Relaxed structures from a DFT study of the aqueous cleavage of the Ge-H bond of GeH(GeH3)2-H (a cluster model of germanium) by water; 2 further explicit waters

They can include metastable forms and fragments. Learned potentials proposed many of the starting structures.

The reactants' complex (3 Ge, 14 H and 3 O atoms, singlet), relaxed in B3LYP-D4 in a continuum of water:
20
pbc="F F F"
Ge -1.451 0.598 -2.733
Ge -0.033 -0.988 -1.547
Ge -0.938 -1.552 0.644
H 1.396 -0.414 -1.419
O 1.662 -0.57 3.477
O 2.27 0.819 1.157
O -0.013 2.284 0.621
H -1.007 0.756 -4.203
H -2.919 0.123 -2.721
H -1.397 1.991 -2.07
H 0.077 -2.287 -2.38
H -2.232 -2.378 0.474
H 0.062 -2.392 1.467
H -1.291 -0.291 1.46
H 1.868 -0.092 2.638
H 1.002 -1.23 3.218
H 2.353 0.192 0.421
H 1.475 1.358 0.927
H -0.167 2.399 -0.331
H -0.718 1.677 0.9

The products' complex (3 Ge, 14 H and 3 O atoms, singlet), relaxed in B3LYP-D4 in a continuum of water:
20
pbc="F F F"
Ge -2.056 -1.041 -1.14
Ge -0.06 -1.001 0.257
Ge -0.422 -0.274 2.559
H 3.147 -0.175 1.505
O 0.989 0.307 -0.555
O -0.21 2.742 0.021
O 0.772 0.416 -3.303
H -3.067 -2.045 -0.553
H -2.692 0.361 -1.161
H -1.707 -1.46 -2.582
H 0.776 -2.298 0.168
H -1.204 1.055 2.562
H 0.924 -0.06 3.278
H -1.239 -1.333 3.326
H 0.871 0.369 -2.323
H 1.894 0.299 -0.201
H -0.66 2.551 0.857
H 3.693 -0.167 0.973
H 0.246 1.898 -0.201
H 0.006 -0.147 -3.489
